Relaxed point defects in MgSiSb2 (I-42d)

Each is one defect in a periodic cell, named by the atoms that it adds and removes. Nearby atoms may have rearranged, and its site needn't be the most stable one. Unless it was free, the lattice is the bulk crystal's, which may come from another functional.

One Sb vacancy (Mg12Sb23Si12, charge +3), relaxed in r2SCAN:
47
Lattice="-9.5914 3.1971 -5.9075 -3.1971 9.5914 5.9075 3.1971 9.5914 -5.9075" pbc="T T T"
Mg -6.359 9.429 -8.887
Mg -6.683 16.217 -8.611
Si -2.961 12.302 -8.445
Sb -8.216 7.812 -7.364
Sb -7.951 14.091 -7.402
Sb -4.895 11.239 -7.292
Si -6.195 6.851 -6.315
Mg -9.553 15.937 -5.964
Mg -3.162 15.989 -5.866
Si -6.385 19.14 -5.921
Mg -3.081 9.52 -5.817
Si -6.358 12.806 -5.832
Sb -7.752 17.511 -4.477
Sb -5.021 7.975 -4.387
Sb -7.817 11.233 -4.421
Sb -1.331 11.194 -4.394
Sb -4.89 14.362 -4.408
Sb 1.39 7.874 -4.33
Mg -3.199 6.285 -2.995
Si -6.418 9.642 -2.979
Mg -9.636 12.825 -3.004
Si -6.3 15.983 -3.002
Si -0.013 9.53 -2.945
Mg -3.131 12.766 -2.911
Sb -8.037 14.656 -1.598
Sb -1.577 1.828 -1.455
Sb -7.927 8.175 -1.475
Sb -1.731 8.204 -1.543
Sb -11.132 11.034 -1.451
Sb -4.856 11.058 -1.485
Sb -1.535 14.584 -1.478
Sb -4.75 17.386 -1.48
Sb -4.79 4.545 -1.413
Mg -6.438 12.9 -0.071
Mg -0.258 18.962 -0.139
Mg -0.066 6.588 -0.019
Si -3.277 9.623 -0.037
Si -3.171 15.945 -0.026
Si -3.126 3.214 0.074
Sb -1.785 11.173 1.386
Sb -8.215 11.254 1.403
Sb -4.614 14.363 1.42
Sb -1.775 4.93 1.454
Sb -4.632 8.046 1.498
Si -3.22 12.724 2.835
Si -3.201 6.476 2.972
Mg -6.405 9.656 2.961

One Sb vacancy (Mg12Sb23Si12, charge -3), loosely relaxed in r2SCAN:
47
Lattice="-9.5914 3.1971 -5.9075 -3.1971 9.5914 5.9075 3.1971 9.5914 -5.9075" pbc="T T T"
Mg -6.033 12.749 -11.351
Si -4.14 12.892 -9.328
Mg -6.467 9.633 -9.004
Sb -7.725 14.24 -7.678
Sb -8.014 7.97 -7.415
Sb -4.92 11.3 -7.414
Mg -3.138 9.671 -5.978
Si -6.478 12.73 -5.937
Si -6.713 6.524 -5.666
Sb 1.317 8.017 -4.56
Sb -4.974 8.116 -4.463
Sb -1.331 11.261 -4.506
Sb -5.053 14.392 -4.488
Sb -7.847 17.544 -4.494
Sb -7.89 11.251 -4.319
Mg -8.403 5.822 -3.453
Si 0.01 9.622 -3.004
Mg -3.233 12.783 -3.049
Si -6.362 9.657 -2.919
Si -6.526 15.934 -2.932
Mg -3.397 6.381 -2.817
Mg -9.65 12.848 -2.8
Sb -4.844 4.245 -1.642
Sb -7.886 8.065 -1.553
Sb -1.626 8.238 -1.474
Sb -1.623 14.551 -1.531
Sb -4.828 17.362 -1.54
Sb -11.198 10.958 -1.368
Sb -4.844 11.125 -1.376
Sb -1.347 1.702 -1.268
Sb -8.186 14.689 -1.246
Mg 0.119 12.723 -0.225
Mg -6.209 6.22 -0.135
Si -3.008 3.329 0.002
Si -9.521 9.508 -0.027
Si -3.203 9.657 0.027
Si -3.275 15.922 -0.029
Mg -0.076 6.426 0.087
Mg -6.572 12.829 0.171
Sb -4.611 7.996 1.479
Sb -1.715 11.254 1.459
Sb -8.488 11.334 1.631
Sb -4.68 14.4 1.577
Sb -1.569 4.688 1.737
Si -3.137 6.373 2.946
Si -3.16 12.818 3.003
Mg -6.379 9.723 3.054

One Sb vacancy (Mg12Sb23Si12, charge +1), relaxed in r2SCAN:
47
Lattice="-9.5914 3.1971 -5.9075 -3.1971 9.5914 5.9075 3.1971 9.5914 -5.9075" pbc="T T T"
Mg -6.364 12.748 -11.727
Si -3.302 12.815 -8.926
Mg -6.344 9.521 -8.8
Sb -7.924 14.197 -7.469
Sb -8.03 7.773 -7.374
Sb -4.812 11.388 -7.37
Mg -3.165 9.548 -5.907
Si -6.401 12.789 -5.899
Mg -9.547 15.97 -5.944
Mg -3.173 15.957 -5.867
Si -6.356 19.134 -5.904
Si -6.571 6.286 -5.81
Sb -5.085 7.955 -4.498
Sb -1.395 11.203 -4.468
Sb 1.43 7.948 -4.355
Sb -7.834 11.201 -4.44
Sb -5.008 14.378 -4.395
Sb -7.789 17.554 -4.422
Mg -3.224 6.417 -3
Mg -9.599 6.452 -3.028
Si -6.382 9.609 -2.996
Si 0.002 9.592 -2.976
Mg -9.575 12.816 -2.951
Mg -3.178 12.79 -2.966
Si -6.422 15.964 -2.907
Sb -4.838 4.599 -1.541
Sb -7.936 8.145 -1.512
Sb -1.63 8.211 -1.516
Sb -4.799 11.017 -1.489
Sb -1.566 14.573 -1.483
Sb -4.776 17.376 -1.472
Sb -1.527 1.792 -1.411
Sb -11.127 11.016 -1.425
Sb -8.067 14.586 -1.395
Mg -0.002 6.438 -0.071
Si -3.193 3.215 -0.031
Si -3.208 9.611 -0.012
Mg -6.411 12.791 -0.016
Si -3.167 15.962 0.001
Sb -1.795 4.857 1.424
Sb -4.607 8.019 1.492
Sb -8.21 11.216 1.492
Sb -1.764 11.191 1.453
Sb -4.614 14.385 1.472
Si -3.184 12.777 2.922
Si -3.182 6.444 2.987
Mg -6.377 9.626 2.99

One Sb vacancy (Mg12Sb23Si12, charge -1), relaxed in r2SCAN:
47
Lattice="-9.5914 3.1971 -5.9075 -3.1971 9.5914 5.9075 3.1971 9.5914 -5.9075" pbc="T T T"
Mg -6.444 9.742 -9.095
Si -3.501 12.759 -8.995
Mg -6.667 16.142 -8.692
Sb -7.972 7.904 -7.602
Sb -8.011 14.079 -7.414
Sb -4.812 11.226 -7.344
Si -6.699 6.265 -6.047
Si -6.404 12.68 -5.923
Si -0.027 12.726 -5.906
Mg -9.581 15.94 -5.92
Mg -3.263 9.42 -5.846
Mg -8.16 4.027 -5.379
Sb 1.43 8.203 -4.693
Sb -5.18 7.794 -4.509
Sb -5.013 14.358 -4.484
Sb -7.797 17.579 -4.469
Sb -7.875 11.136 -4.439
Sb -1.495 11.166 -4.422
Mg -3.295 6.323 -3.025
Si -6.411 9.523 -3.03
Si -0.057 9.526 -3.033
Mg -9.619 12.769 -2.968
Si -6.415 15.962 -2.991
Mg -3.243 12.806 -2.945
Mg -3.063 19.266 -2.703
Sb -4.856 4.446 -1.615
Sb -7.931 8.108 -1.487
Sb -1.683 8.133 -1.546
Sb -4.862 10.974 -1.498
Sb -8.058 14.6 -1.511
Sb -1.565 14.58 -1.491
Sb -4.781 17.348 -1.49
Sb -11.134 11.109 -1.243
Sb -1.285 1.732 -1.126
Mg -0.008 6.36 -0.123
Mg -6.292 6.29 -0.015
Si -9.493 9.554 0.027
Si -3.231 9.584 -0.028
Mg -6.508 12.77 -0.016
Si -3.171 15.966 0.003
Sb -1.865 4.88 1.443
Sb -4.646 14.356 1.425
Sb -4.654 8.045 1.525
Sb -1.827 11.189 1.468
Sb -8.174 11.168 1.615
Si -3.256 12.797 2.958
Si -3.176 6.539 3.057

One Sb vacancy (Mg12Sb23Si12, charge -2, atomic moments summing to 0.4 μB), relaxed in r2SCAN:
47
Lattice="-9.5914 3.1971 -5.9075 -3.1971 9.5914 5.9075 3.1971 9.5914 -5.9075" pbc="T T T"
Mg -6.443 9.746 -9.13
Si -3.555 12.802 -9.023
Mg -6.682 16.198 -8.695
Sb -7.972 7.925 -7.617
Sb -4.84 11.238 -7.366
Sb -8.005 14.085 -7.439
Si -6.681 6.313 -6.037
Si 0.054 12.673 -5.959
Mg -3.249 9.462 -5.868
Si -6.425 12.681 -5.918
Mg -8.157 4.087 -5.378
Sb 1.408 8.184 -4.725
Sb -5.142 7.837 -4.51
Sb -5.001 14.353 -4.499
Sb -7.785 17.574 -4.483
Sb -7.895 11.141 -4.413
Sb -1.462 11.17 -4.45
Mg -3.322 6.298 -2.991
Si -6.412 9.526 -3.018
Si -0.061 9.514 -3.044
Mg -3.221 12.796 -2.964
Si -6.411 15.951 -3
Mg -9.665 12.748 -2.899
Mg -3.053 19.255 -2.715
Sb -4.843 4.363 -1.621
Sb -7.933 8.121 -1.455
Sb -1.678 8.12 -1.538
Sb -4.857 10.984 -1.496
Sb -8.063 14.609 -1.508
Sb -1.573 14.587 -1.51
Sb -4.788 17.342 -1.493
Sb -1.206 1.621 -1.145
Sb -11.208 11.182 -1.103
Mg -6.251 6.259 -0.052
Mg -0.021 6.338 -0.091
Si -9.501 9.601 0.042
Si -3.233 9.574 -0.028
Mg -6.524 12.766 -0.001
Mg 0.008 12.751 -0.042
Si -3.195 15.939 0.002
Sb -1.911 4.891 1.442
Sb -4.658 14.337 1.449
Sb -4.654 8.023 1.511
Sb -1.805 11.179 1.453
Sb -8.195 11.188 1.658
Si -3.238 12.767 2.963
Si -3.137 6.552 3.067

One Mg vacancy (Mg11Sb24Si12, charge -2), relaxed in r2SCAN:
47
Lattice="-9.5914 3.1971 -5.9075 -3.1971 9.5914 5.9075 3.1971 9.5914 -5.9075" pbc="T T T"
Mg -6.45 9.722 -9.055
Sb -7.95 7.863 -7.466
Sb -4.816 11.384 -7.439
Sb -8.007 14.207 -7.435
Mg -3.199 9.605 -5.955
Si -6.437 6.404 -5.917
Mg -9.589 9.567 -5.909
Si -6.437 12.777 -5.94
Sb -7.885 4.591 -4.726
Sb 1.488 8.215 -4.7
Sb -4.987 8.009 -4.454
Sb -5.007 14.379 -4.457
Sb -7.852 11.213 -4.38
Sb -1.427 11.207 -4.436
Sb -7.783 17.594 -4.443
Mg -9.53 6.267 -3.141
Si -6.416 3.238 -3.032
Mg -3.205 6.398 -2.963
Si 0.003 9.548 -3.023
Si -6.407 9.578 -2.959
Mg -3.227 12.786 -2.955
Si -6.4 15.976 -2.961
Mg -9.72 12.728 -2.797
Sb -4.803 4.597 -1.493
Sb -8.009 8.115 -1.533
Sb -1.599 8.184 -1.473
Sb -8.013 14.584 -1.472
Sb -1.615 14.572 -1.487
Sb -4.772 17.374 -1.479
Sb -4.819 10.993 -1.441
Sb -1.372 1.704 -1.197
Sb -11.369 11.08 -1.179
Si -3.177 3.171 -0.049
Mg -6.371 6.403 0.003
Si -9.572 9.593 -0.04
Si -3.201 9.58 0.031
Mg 0 12.785 -0.006
Si -3.165 16.007 0.035
Mg -6.432 12.792 0.051
Sb -1.807 4.781 1.484
Sb -4.598 7.981 1.545
Sb -1.788 11.197 1.516
Sb -4.594 14.383 1.49
Sb -8.143 11.123 1.557
Si -3.126 6.406 3.024
Si -3.24 12.774 3.012
Mg -6.252 9.654 3.13

One Mg vacancy (Mg11Sb24Si12, charge -1, atomic moments summing to 0.5 μB), loosely relaxed in r2SCAN:
47
Lattice="-9.5914 3.1971 -5.9075 -3.1971 9.5914 5.9075 3.1971 9.5914 -5.9075" pbc="T T T"
Mg -6.422 9.711 -9.055
Sb -7.944 7.888 -7.46
Sb -4.844 11.386 -7.422
Sb -8.002 14.213 -7.417
Mg -3.219 9.59 -5.956
Si -6.417 6.414 -5.939
Mg -9.587 9.575 -5.9
Si -6.449 12.784 -5.913
Si -0.017 12.78 -5.895
Mg -9.589 15.986 -5.908
Sb -7.891 4.633 -4.735
Sb 1.493 8.23 -4.687
Sb -4.994 14.378 -4.461
Sb -5.005 8.004 -4.441
Sb -7.86 11.209 -4.371
Sb -1.461 11.193 -4.427
Sb -7.782 17.58 -4.435
Mg -9.536 6.277 -3.11
Si -6.442 3.209 -3.023
Mg -3.198 6.412 -2.967
Si -6.411 9.587 -2.954
Si 0.004 9.577 -3.006
Si -6.394 15.959 -2.965
Mg -3.244 12.788 -2.947
Si 0.052 15.993 -2.889
Mg -9.706 12.733 -2.801
Mg -3.099 19.174 -2.83
Sb -4.794 4.589 -1.524
Sb -8.005 8.126 -1.529
Sb -1.587 8.176 -1.483
Sb -8 14.577 -1.474
Sb -1.61 14.555 -1.493
Sb -4.791 17.355 -1.463
Sb -4.813 10.985 -1.442
Sb -1.476 1.735 -1.277
Sb -11.347 11.054 -1.208
Mg -6.366 6.399 0.001
Si -9.565 9.577 -0.011
Si -3.182 9.587 0.015
Mg -6.398 12.804 0.041
Si -3.142 15.997 0.028
Sb -1.79 4.789 1.497
Sb -4.577 7.981 1.515
Sb -8.137 11.154 1.538
Sb -1.768 11.185 1.512
Sb -4.581 14.396 1.513
Si -3.182 12.774 3.012

One Si vacancy (Mg12Sb24Si11, charge -4), relaxed in r2SCAN:
47
Lattice="-9.5914 3.1971 -5.9075 -3.1971 9.5914 5.9075 3.1971 9.5914 -5.9075" pbc="T T T"
Mg -6.349 12.748 -11.721
Si -3.111 12.645 -8.843
Mg -6.285 9.806 -8.649
Mg -6.515 15.769 -8.604
Sb -8.001 7.846 -7.369
Sb -4.859 11.733 -7.226
Sb -7.996 13.963 -7.072
Mg -3.402 9.715 -6.016
Mg -9.527 16.025 -6.015
Si -6.435 6.339 -5.923
Si -0.01 12.771 -5.883
Si -6.358 19.148 -5.903
Mg -9.56 9.652 -5.765
Mg -3.256 15.809 -5.713
Sb -7.53 11.192 -4.664
Sb -5.333 14.316 -4.62
Sb -1.526 11.203 -4.475
Sb -5.019 7.95 -4.446
Sb -7.755 4.751 -4.32
Sb 1.361 8.058 -4.295
Sb -7.854 17.686 -4.348
Mg -9.417 12.66 -3.213
Mg -3.373 12.954 -3.18
Mg -3.186 6.384 -2.994
Si -6.56 9.498 -3.014
Si -6.313 16.04 -3.004
Si -0.051 9.774 -2.865
Mg -3.178 19.165 -2.943
Sb -4.799 10.927 -1.651
Sb -8.014 14.61 -1.594
Sb -4.754 4.608 -1.484
Sb -1.604 8.164 -1.496
Sb -11.108 11.039 -1.498
Sb -1.662 14.601 -1.509
Sb -1.558 1.768 -1.438
Sb -7.98 8.027 -1.378
Sb -4.846 17.494 -1.381
Mg -6.34 12.8 -0.212
Si -3.221 9.599 -0.065
Si -3.186 16.071 0.02
Sb -8.041 11.196 1.363
Sb -1.753 11.191 1.422
Sb -4.589 14.36 1.425
Sb -1.735 4.725 1.547
Sb -4.582 7.963 1.466
Si -3.162 12.766 2.94
Si -3.159 6.384 2.97

One Si vacancy (Mg12Sb24Si11, charge -3, atomic moments summing to 0.5 μB), relaxed in r2SCAN:
47
Lattice="-9.5914 3.1971 -5.9075 -3.1971 9.5914 5.9075 3.1971 9.5914 -5.9075" pbc="T T T"
Mg -6.352 12.76 -11.758
Si -3.173 12.686 -8.847
Mg -6.337 9.737 -8.699
Mg -6.456 15.839 -8.673
Sb -8.018 7.836 -7.363
Sb -4.979 11.722 -7.25
Sb -7.86 13.958 -7.134
Mg -3.4 9.736 -5.954
Si -6.419 6.351 -5.94
Si -0.006 12.772 -5.894
Mg -9.51 15.99 -5.948
Mg -9.562 9.637 -5.751
Mg -3.247 15.83 -5.708
Sb -7.549 11.191 -4.654
Sb -5.321 14.347 -4.602
Sb -7.772 4.78 -4.366
Sb -5.025 7.961 -4.44
Sb 1.381 8.023 -4.356
Sb -1.488 11.221 -4.432
Sb -7.831 17.668 -4.357
Mg -9.423 12.653 -3.185
Mg -3.372 12.959 -3.151
Mg -3.192 6.382 -2.985
Si -6.547 9.518 -3.005
Si -6.308 16.047 -2.98
Si 0.007 9.697 -2.888
Si 0.027 15.979 -2.93
Sb -4.8 10.938 -1.631
Sb -8.004 14.605 -1.588
Sb -1.564 1.77 -1.459
Sb -4.781 4.605 -1.477
Sb -1.587 8.156 -1.491
Sb -11.114 11.032 -1.499
Sb -1.642 14.573 -1.496
Sb -7.963 8.054 -1.373
Sb -4.848 17.513 -1.377
Mg -6.359 12.792 -0.177
Si -3.213 9.594 -0.068
Si -9.56 9.566 0.001
Si -3.203 16.044 0.005
Sb -8.09 11.203 1.4
Sb -1.754 11.167 1.433
Sb -4.6 14.356 1.433
Sb -1.76 4.737 1.542
Sb -4.577 7.97 1.465
Si -3.162 12.765 2.931
Mg -6.379 9.579 2.952

One interstitial Sb atom (Mg12Sb25Si12, charge +1), relaxed in r2SCAN:
49
Lattice="-9.5914 3.1971 -5.9075 -3.1971 9.5914 5.9075 3.1971 9.5914 -5.9075" pbc="T T T"
Mg -6.32 9.62 -9.098
Si -3.264 12.441 -8.434
Mg -6.668 16.09 -8.37
Sb -8.143 8.007 -7.706
Sb -8.097 13.964 -7.218
Sb -4.833 10.936 -7.086
Si -6.188 6.814 -6.627
Si -6.367 12.622 -5.855
Mg -9.581 15.943 -5.866
Mg -2.867 9.409 -5.794
Si 0.133 12.711 -5.768
Mg -9.436 3.273 -5.746
Sb -5.787 5.23 -4.693
Sb -5.081 8.107 -4.582
Sb -4.816 14.286 -4.617
Sb -7.672 17.592 -4.607
Sb 1.403 8.033 -4.542
Sb -7.899 11.187 -4.385
Sb -1.33 11.168 -4.291
Sb -8.164 4.499 -3.523
Si -6.134 16.024 -3.28
Mg -3.307 6.243 -3.064
Mg -9.691 12.883 -3.074
Si -6.483 9.612 -2.96
Si -0.031 9.435 -2.918
Mg -3.177 12.78 -2.904
Sb -7.874 14.742 -1.972
Sb -4.654 17.361 -1.615
Sb -1.759 8.07 -1.542
Sb -4.893 11.03 -1.488
Sb -1.496 14.559 -1.494
Sb -1.461 1.766 -1.38
Sb -4.683 4.403 -1.374
Sb -7.925 8.185 -1.399
Sb -11.129 11.1 -1.448
Mg -6.237 6.335 -0.087
Si -3.28 9.576 -0.076
Mg -6.61 12.917 -0.133
Si -3.137 15.95 -0.086
Mg -0.056 6.406 -0.024
Si -9.498 9.694 -0.037
Sb -4.674 14.387 1.299
Sb -1.906 11.223 1.381
Sb -4.607 7.992 1.481
Sb -1.7 4.796 1.583
Sb -8.194 11.252 1.556
Si -3.33 12.802 2.834
Si -3.139 6.459 2.97
Mg -6.281 9.682 2.959

One interstitial Sb atom (Mg12Sb25Si12, charge +3), loosely relaxed in r2SCAN:
49
Lattice="-9.5914 3.1971 -5.9075 -3.1971 9.5914 5.9075 3.1971 9.5914 -5.9075" pbc="T T T"
Sb -7.139 14.807 -9.983
Mg -6.267 9.589 -9.003
Sb -7.882 7.806 -7.555
Mg -7.376 16.99 -7.592
Sb -4.744 11.358 -7.44
Sb -8.114 14.099 -7.224
Si -6.323 6.439 -6.04
Mg -9.393 9.573 -6.021
Mg -3.143 9.56 -5.966
Si -0.087 12.75 -5.981
Si -6.27 12.762 -5.914
Mg -9.698 16.025 -5.649
Sb -7.601 4.546 -4.745
Sb -4.924 7.956 -4.506
Sb -7.716 11.174 -4.477
Sb -7.591 17.613 -4.543
Sb 1.444 7.985 -4.434
Sb -1.419 11.164 -4.415
Sb -4.868 14.348 -4.428
Mg -3.152 6.335 -3.075
Si -0.059 9.506 -2.955
Si -6.309 9.55 -3.047
Mg -9.47 12.783 -3.032
Si -6.286 15.957 -3.015
Si -6.326 3.186 -2.925
Mg -3.162 12.74 -2.887
Si 0.15 15.905 -2.875
Sb -7.923 14.581 -1.562
Sb -1.494 1.861 -1.452
Sb -4.782 4.67 -1.505
Sb -1.606 8.052 -1.483
Sb -7.884 8.161 -1.532
Sb -10.961 10.947 -1.505
Sb -4.762 10.902 -1.474
Sb -1.517 14.538 -1.451
Sb -4.714 17.391 -1.529
Mg -6.314 12.801 -0.111
Mg -6.332 6.405 0.04
Si -3.161 9.495 -0.028
Si -9.297 9.677 0.028
Si -3.143 15.993 -0.037
Sb -1.743 4.775 1.31
Sb -4.543 14.364 1.38
Sb -4.463 7.894 1.537
Sb -1.801 11.068 1.504
Sb -7.991 11.292 1.553
Si -3.142 12.792 2.862
Mg -6.243 9.566 2.988
Mg -3.217 9.357 5.669

One interstitial Sb atom (Mg12Sb25Si12, charge -1), loosely relaxed in r2SCAN:
49
Lattice="-9.5914 3.1971 -5.9075 -3.1971 9.5914 5.9075 3.1971 9.5914 -5.9075" pbc="T T T"
Mg -6.384 12.816 -11.739
Mg -6.363 9.454 -8.688
Si -3.218 12.687 -8.72
Mg -6.488 16.083 -8.631
Sb -8.047 14.128 -7.36
Sb -8.008 7.749 -7.173
Sb -4.734 11.211 -7.228
Sb -4.327 6.266 -6.02
Si -6.304 12.816 -5.967
Si 0.033 12.678 -5.896
Mg -9.528 15.997 -5.884
Mg -3.349 9.12 -5.769
Si -6.582 19.265 -5.805
Si -6.702 6.595 -5.263
Sb -4.593 14.508 -4.953
Sb -7.844 11.261 -4.577
Sb -1.456 11.028 -4.503
Sb 1.543 7.924 -4.364
Sb -7.757 17.519 -4.32
Sb -7.99 4.725 -4.064
Sb -5.327 8.179 -3.693
Si -5.946 15.946 -3.279
Mg -3.219 6.325 -3.217
Mg -3.221 12.809 -3.111
Si 0.013 9.514 -2.997
Mg -9.633 12.764 -3.041
Si -6.628 10.062 -2.669
Sb -7.303 14.065 -2.197
Sb -4.61 4.476 -1.598
Sb -1.684 8.149 -1.592
Sb -1.527 14.507 -1.557
Sb -1.559 1.716 -1.496
Sb -11.261 11.056 -1.498
Sb -4.574 17.41 -1.547
Sb -8.124 8.427 -1.363
Sb -4.814 11.296 -1.257
Mg -6.073 6.648 -0.665
Mg -0.104 6.409 -0.085
Si -3.175 9.636 -0.079
Si -3.022 15.964 -0.042
Mg -6.392 13.052 0.313
Sb -4.597 7.994 1.338
Sb -8.268 11.275 1.444
Sb -1.77 4.76 1.472
Sb -1.737 11.199 1.453
Sb -4.342 14.439 1.605
Mg -6.35 9.652 2.774
Si -3.211 6.402 2.875
Si -3.069 12.73 3.043

One interstitial Sb atom (Mg12Sb25Si12, charge -3), loosely relaxed in r2SCAN:
49
Lattice="-9.5914 3.1971 -5.9075 -3.1971 9.5914 5.9075 3.1971 9.5914 -5.9075" pbc="T T T"
Mg -6.545 12.322 -11.508
Mg -6.309 9.388 -9.125
Si -3.147 12.684 -8.884
Sb -7.874 7.647 -7.466
Sb -4.702 11.158 -7.51
Sb -8.022 14.445 -7.103
Mg -2.949 9.282 -6.166
Si -6.375 12.667 -6.131
Si -6.369 6.253 -5.919
Mg -3.158 15.976 -5.776
Si -0.535 7.047 -4.733
Sb -7.787 11.103 -4.594
Sb -1.487 11.2 -4.615
Sb -5.076 14.332 -4.574
Sb -7.608 17.621 -4.605
Sb -4.887 7.918 -4.542
Sb -7.834 4.636 -4.44
Mg -9.54 12.781 -3.187
Mg -3.283 12.778 -3.166
Sb 1.327 8.235 -3.117
Si -6.318 9.564 -3.097
Si -6.405 15.943 -3.102
Mg -9.613 6.386 -3.017
Mg -3.259 6.418 -2.813
Mg -3.312 18.978 -2.698
Si -0.271 10.103 -2.631
Sb -1.267 14.347 -2.017
Sb -7.845 8.115 -1.575
Sb -8 14.506 -1.598
Sb -11.012 11.042 -1.543
Sb -4.868 11.09 -1.535
Sb -4.666 16.856 -1.49
Sb -4.854 4.569 -1.417
Sb -1.805 8.416 -1.405
Sb -1.587 1.546 -1.254
Mg 0.211 6.608 -0.618
Si -9.367 9.633 -0.12
Si -3.135 3.209 -0.027
Mg -6.326 12.946 0.023
Si -3.414 9.689 0.081
Mg -0.142 13.074 0.159
Sb -1.396 16.137 0.154
Sb -1.466 4.883 1.092
Sb -1.862 11.238 1.449
Sb -7.979 11.168 1.5
Sb -4.584 7.991 1.63
Sb -4.68 14.283 1.862
Si -2.85 6.357 2.711
Si -3.241 12.59 3.135

One interstitial Sb atom (Mg12Sb25Si12, charge +2, atomic moments summing to 0.4 μB), loosely relaxed in r2SCAN:
49
Lattice="-9.5914 3.1971 -5.9075 -3.1971 9.5914 5.9075 3.1971 9.5914 -5.9075" pbc="T T T"
Sb -6.882 14.782 -9.961
Mg -6.286 9.551 -8.985
Mg -7.344 16.965 -7.691
Sb -7.912 7.818 -7.485
Sb -4.721 11.328 -7.452
Sb -8.03 14.062 -7.301
Si -6.301 6.433 -6.03
Mg -9.494 9.548 -5.945
Mg -3.138 9.55 -5.942
Si -6.254 12.731 -5.924
Sb -7.438 4.417 -4.797
Sb -7.632 17.589 -4.581
Sb -4.921 7.958 -4.48
Sb -7.736 11.173 -4.495
Sb -4.858 14.351 -4.467
Sb 1.39 7.9 -4.428
Sb -1.366 11.149 -4.438
Si -6.326 9.567 -3.055
Si -6.285 15.959 -3.055
Mg -3.149 6.346 -3.035
Si -0.049 9.484 -2.955
Mg -9.498 12.788 -3.039
Mg -3.119 12.753 -2.951
Si -6.247 3.151 -2.894
Mg -3.086 19.225 -2.798
Sb -7.924 14.596 -1.597
Sb -1.621 8.083 -1.453
Sb -7.878 8.169 -1.531
Sb -11.036 10.976 -1.532
Sb -4.763 10.964 -1.539
Sb -1.532 14.581 -1.497
Sb -4.738 17.36 -1.51
Sb -1.429 1.865 -1.387
Sb -4.717 4.634 -1.45
Mg -6.354 12.785 -0.12
Mg -0.048 18.918 -0.117
Si -3.175 3.191 0.015
Mg -6.318 6.413 0.012
Si -3.208 9.557 -0.045
Si -9.354 9.669 -0.01
Si -3.197 15.921 -0.026
Mg -0.079 12.79 0.112
Sb -4.596 14.318 1.416
Sb -1.798 4.867 1.484
Sb -4.628 8.07 1.518
Sb -1.786 11.107 1.46
Sb -7.983 11.223 1.543
Si -3.196 6.466 2.939
Si -3.128 12.787 2.88

One interstitial Sb atom (Mg12Sb25Si12, charge -2, atomic moments summing to 0.4 μB), loosely relaxed in r2SCAN:
49
Lattice="-9.5914 3.1971 -5.9075 -3.1971 9.5914 5.9075 3.1971 9.5914 -5.9075" pbc="T T T"
Mg -6.372 9.434 -9.113
Si -3.184 12.698 -8.907
Sb -7.845 7.644 -7.491
Sb -4.849 11.278 -7.542
Sb -8.053 14.469 -7.139
Mg -3.234 9.543 -6.064
Si -6.392 12.766 -6.051
Si -6.371 6.262 -5.907
Mg -3.148 15.964 -5.843
Mg -9.642 16.241 -5.598
Si -0.35 6.748 -5.066
Sb -7.808 11.138 -4.596
Sb -1.503 11.264 -4.584
Sb -7.856 4.632 -4.484
Sb -4.95 7.94 -4.481
Sb -4.993 14.35 -4.492
Sb -7.542 17.604 -4.389
Sb -1.553 4.716 -4.03
Sb 1.183 8.212 -3.451
Mg -9.531 12.813 -3.157
Mg -9.641 6.391 -3.07
Si -6.395 9.573 -3.061
Mg -3.276 12.773 -3.044
Si -6.278 15.917 -2.937
Mg -3.305 6.462 -2.757
Si -0.284 10.077 -2.663
Mg -3.225 19.038 -2.75
Sb -1.015 14.127 -2.115
Sb -7.901 8.095 -1.56
Sb -10.98 11.016 -1.547
Sb -4.888 11.048 -1.497
Sb -7.962 14.503 -1.537
Sb -4.855 4.536 -1.446
Sb -1.787 8.414 -1.387
Sb -1.563 1.567 -1.265
Sb -4.782 17.231 -1.291
Mg 0.275 6.638 -0.689
Si -9.402 9.577 -0.067
Si -3.127 3.212 -0.037
Sb -1.204 15.896 0.011
Si -3.421 9.65 0.107
Mg -6.359 12.873 0.066
Mg -0.153 18.668 0.215
Sb -1.418 4.906 0.996
Sb -8.031 11.141 1.515
Sb -1.889 11.231 1.458
Sb -4.589 7.923 1.627
Si -2.782 6.338 2.664
Si -3.241 12.621 3.124

One interstitial Mg atom (Mg13Sb24Si12, charge +2), relaxed in r2SCAN:
49
Lattice="-9.5914 3.1971 -5.9075 -3.1971 9.5914 5.9075 3.1971 9.5914 -5.9075" pbc="T T T"
Mg -6.245 9.745 -8.671
Sb -7.864 14.078 -7.502
Sb -8.026 7.807 -7.356
Sb -4.661 11.457 -7.265
Si -6.384 6.386 -5.911
Si -6.359 12.786 -5.862
Si -0.013 12.798 -5.879
Si -6.46 19.199 -5.914
Mg -9.56 22.364 -5.886
Mg -3.177 9.572 -5.818
Sb 1.398 7.9 -4.49
Sb -7.93 17.576 -4.464
Sb -7.802 4.807 -4.428
Sb -5.024 8.004 -4.413
Sb -7.794 11.198 -4.418
Sb -1.362 11.159 -4.396
Sb -4.998 14.45 -4.433
Si -6.361 3.246 -2.953
Mg -9.545 6.429 -2.966
Si 0.021 9.514 -2.964
Mg -3.246 12.745 -3.014
Mg -9.569 12.813 -2.972
Si -6.476 15.981 -2.98
Mg -3.221 6.443 -2.935
Si -6.43 9.586 -2.931
Sb -4.767 4.632 -1.454
Sb -1.597 8.185 -1.461
Sb -11.191 11.032 -1.503
Sb -4.814 11.005 -1.486
Sb -7.998 14.567 -1.457
Sb -1.641 14.578 -1.54
Sb -4.875 17.441 -1.545
Sb -1.651 1.742 -1.411
Sb -8.02 8.192 -1.428
Mg 0.13 12.628 -0.253
Si -3.313 15.986 -0.098
Mg -6.375 6.429 0
Si -3.191 9.631 -0.032
Mg -6.444 12.726 -0.003
Mg -0.027 6.432 0.05
Sb -1.782 4.785 1.505
Sb -4.573 8.026 1.47
Sb -8.237 11.165 1.5
Sb -1.782 11.251 1.478
Sb -4.683 14.371 1.481
Mg -1.504 14.377 1.458
Si -3.173 6.419 2.933
Mg -6.392 9.594 2.91
Si -3.279 12.744 3.008
